Relaxed crystal structures

Ca8Zr3OsO16 (C2/m), relaxed in r2SCAN:
{"group": "C2/m", "cell": {"a": 11.437, "b": 6.533, "c": 11.246, "beta": 119.78}, "sites": [["Ca", "8j", 0.1273, 0.2494, 0.3231], ["Ca", "8j", 0.1933, 0.2503, 0.8162], ["Zr", "2a", 0, 0, 0], ["Zr", "2b", 0, 0.5, 0], ["Zr", "2c", 0, 0, 0.5], ["Os", "2d", 0, 0.5, 0.5], ["O", "4i", 0.0279, 0, 0.6959], ["O", "4i", 0.1661, 0, 0.1949], ["O", "4i", 0.3339, 0, 0.8029], ["O", "4i", 0.473, 0, 0.3128], ["O", "8j", 0.0927, 0.2514, 0.9547], ["O", "8j", 0.1365, 0.253, 0.5456]]}

Ca7CrZr4O16 (Cm), relaxed in r2SCAN:
{"group": "Cm", "cell": {"a": 11.425, "b": 6.505, "c": 11.323, "beta": 119.25}, "sites": [["Ca", "2a", 0, 0, 0], ["Ca", "2a", 0.0557, 0, 0.4762], ["Ca", "2a", 0.1751, 0, 0.8519], ["Ca", "2a", 0.4913, 0, 0.9862], ["Ca", "2a", 0.5631, 0, 0.4838], ["Ca", "2a", 0.6753, 0, 0.8459], ["Ca", "2a", 0.7325, 0, 0.3398], ["Cr", "2a", 0.2764, 0, 0.3939], ["Zr", "4b", 0.3606, 0.2484, 0.1654], ["Zr", "4b", 0.3706, 0.2501, 0.6696], ["O", "2a", 0.2261, 0, 0.1028], ["O", "2a", 0.2769, 0, 0.7127], ["O", "2a", 0.4692, 0, 0.6294], ["O", "2a", 0.4998, 0, 0.2143], ["O", "2a", 0.7235, 0, 0.1252], ["O", "2a", 0.7694, 0, 0.7018], ["O", "2a", 0.9622, 0, 0.623], ["O", "2a", 0.9923, 0, 0.2167], ["O", "4b", 0.0321, 0.2499, 0.8613], ["O", "4b", 0.2045, 0.2357, 0.4688], ["O", "4b", 0.3401, 0.2541, 0.9733], ["O", "4b", 0.386, 0.232, 0.3634]]}

Ca7Zr4NbO16 (Cm), relaxed in r2SCAN:
{"group": "Cm", "cell": {"a": 11.44, "b": 6.542, "c": 11.297, "beta": 120.02}, "sites": [["Ca", "2a", 0, 0, 0], ["Ca", "2a", 0.0584, 0, 0.4913], ["Ca", "2a", 0.1737, 0, 0.8527], ["Ca", "2a", 0.24, 0, 0.3525], ["Ca", "2a", 0.5601, 0, 0.4956], ["Ca", "2a", 0.675, 0, 0.8586], ["Ca", "2a", 0.7389, 0, 0.3512], ["Zr", "4b", 0.3639, 0.2482, 0.6759], ["Zr", "4b", 0.3689, 0.249, 0.1719], ["Nb", "2a", 0.5051, 0, 0.0133], ["O", "2a", 0.0039, 0, 0.2186], ["O", "2a", 0.2339, 0, 0.1263], ["O", "2a", 0.2593, 0, 0.7033], ["O", "2a", 0.458, 0, 0.6308], ["O", "2a", 0.5052, 0, 0.2165], ["O", "2a", 0.7302, 0, 0.1137], ["O", "2a", 0.7723, 0, 0.7196], ["O", "2a", 0.9594, 0, 0.635], ["O", "4b", 0.0327, 0.2637, 0.8749], ["O", "4b", 0.2001, 0.2532, 0.478], ["O", "4b", 0.342, 0.2339, 0.9744], ["O", "4b", 0.3936, 0.2503, 0.366]]}

Ca7Zr4TiO16 (Cm), relaxed in r2SCAN:
{"group": "Cm", "cell": {"a": 11.374, "b": 6.544, "c": 11.265, "beta": 119.87}, "sites": [["Ca", "2a", 0, 0, 0], ["Ca", "2a", 0.0614, 0, 0.4863], ["Ca", "2a", 0.1756, 0, 0.8516], ["Ca", "2a", 0.4953, 0, 0.9929], ["Ca", "2a", 0.5634, 0, 0.4906], ["Ca", "2a", 0.6773, 0, 0.8531], ["Ca", "2a", 0.7386, 0, 0.3484], ["Zr", "4b", 0.3679, 0.249, 0.1755], ["Zr", "4b", 0.3705, 0.2495, 0.6708], ["Ti", "2a", 0.2452, 0, 0.3547], ["O", "2a", 0.009, 0, 0.2288], ["O", "2a", 0.2317, 0, 0.133], ["O", "2a", 0.2774, 0, 0.7163], ["O", "2a", 0.4656, 0, 0.6298], ["O", "2a", 0.5037, 0, 0.2194], ["O", "2a", 0.7323, 0, 0.13], ["O", "2a", 0.773, 0, 0.7099], ["O", "2a", 0.9638, 0, 0.6281], ["O", "4b", 0.0361, 0.2491, 0.8676], ["O", "4b", 0.2039, 0.2393, 0.4722], ["O", "4b", 0.3422, 0.2509, 0.98], ["O", "4b", 0.393, 0.2388, 0.3714]]}

Ca7Zr4VO16 (Cm), relaxed in r2SCAN:
{"group": "Cm", "cell": {"a": 11.343, "b": 6.529, "c": 11.296, "beta": 119.59}, "sites": [["Ca", "2a", 0, 0, 0], ["Ca", "2a", 0.062, 0, 0.4964], ["Ca", "2a", 0.1771, 0, 0.8565], ["Ca", "2a", 0.244, 0, 0.3577], ["Ca", "2a", 0.5643, 0, 0.5021], ["Ca", "2a", 0.6755, 0, 0.8651], ["Ca", "2a", 0.7413, 0, 0.3541], ["Zr", "4b", 0.3677, 0.249, 0.6804], ["Zr", "4b", 0.371, 0.2496, 0.1748], ["V", "2a", 0.4931, 0, 0.0064], ["O", "2a", 0.0077, 0, 0.2188], ["O", "2a", 0.2357, 0, 0.133], ["O", "2a", 0.2642, 0, 0.7098], ["O", "2a", 0.462, 0, 0.6356], ["O", "2a", 0.509, 0, 0.2103], ["O", "2a", 0.7322, 0, 0.1224], ["O", "2a", 0.774, 0, 0.7234], ["O", "2a", 0.9632, 0, 0.638], ["O", "4b", 0.0336, 0.2599, 0.8774], ["O", "4b", 0.2033, 0.2531, 0.4821], ["O", "4b", 0.3457, 0.2363, 0.9794], ["O", "4b", 0.398, 0.2492, 0.3695]]}

Ca8Zr3RuO16 (C2/m), relaxed in r2SCAN:
{"group": "C2/m", "cell": {"a": 11.433, "b": 6.532, "c": 11.221, "beta": 119.74}, "sites": [["Ca", "8j", 0.1273, 0.2495, 0.3236], ["Ca", "8j", 0.1932, 0.2504, 0.8156], ["Zr", "2a", 0, 0, 0], ["Zr", "2b", 0, 0.5, 0], ["Zr", "2c", 0, 0, 0.5], ["Ru", "2d", 0, 0.5, 0.5], ["O", "4i", 0.0279, 0, 0.6961], ["O", "4i", 0.1661, 0, 0.1951], ["O", "4i", 0.3339, 0, 0.8025], ["O", "4i", 0.4731, 0, 0.3143], ["O", "8j", 0.0925, 0.2516, 0.9544], ["O", "8j", 0.1361, 0.2536, 0.5457]]}

Ca7Zr4ReO16 (P1), relaxed in r2SCAN:
{"group": "P1", "cell": {"a": 6.629, "b": 10.471, "c": 6.498, "alpha": 108.88, "beta": 119.47, "gamma": 79.12}, "sites": [["Re", "1a", 0.9138, 0.2543, 0.0666], ["Ca", "1a", 0.0721, 0.6873, 0.8741], ["Ca", "1a", 0.4206, 0.1759, 0.7909], ["Ca", "1a", 0.5667, 0.8173, 0.1947], ["Ca", "1a", 0.9548, 0.3353, 0.631], ["Ca", "1a", 0.0658, 0.6692, 0.3668], ["Ca", "1a", 0.4428, 0.1987, 0.3111], ["Ca", "1a", 0.5577, 0.8197, 0.6887], ["Zr", "1a", -0.0168, 0.0062, 0.7555], ["Zr", "1a", 0.5207, 0.5065, 0.7601], ["Zr", "1a", -0.0132, -0.0088, 0.2458], ["Zr", "1a", 0.5167, 0.5032, 0.2506], ["O", "1a", 0.7288, 0.0258, 0.8955], ["O", "1a", 0.2108, 0.9478, 0.08], ["O", "1a", 0.2937, 0.4535, 0.8632], ["O", "1a", 0.7186, 0.5691, 0.1411], ["O", "1a", 0.8631, 0.8023, 0.0861], ["O", "1a", 0.1287, 0.1963, 0.3871], ["O", "1a", 0.362, 0.6932, 0.7704], ["O", "1a", 0.672, 0.3013, 0.7462], ["O", "1a", 0.758, 0.0462, 0.4048], ["O", "1a", 0.2174, 0.9629, 0.5895], ["O", "1a", 0.3211, 0.4478, 0.3791], ["O", "1a", 0.7528, 0.5438, 0.6424], ["O", "1a", 0.8594, 0.8094, 0.5832], ["O", "1a", 0.1476, 0.2034, 0.9212], ["O", "1a", 0.3584, 0.6922, 0.2775], ["O", "1a", 0.666, 0.3011, 0.205]]}
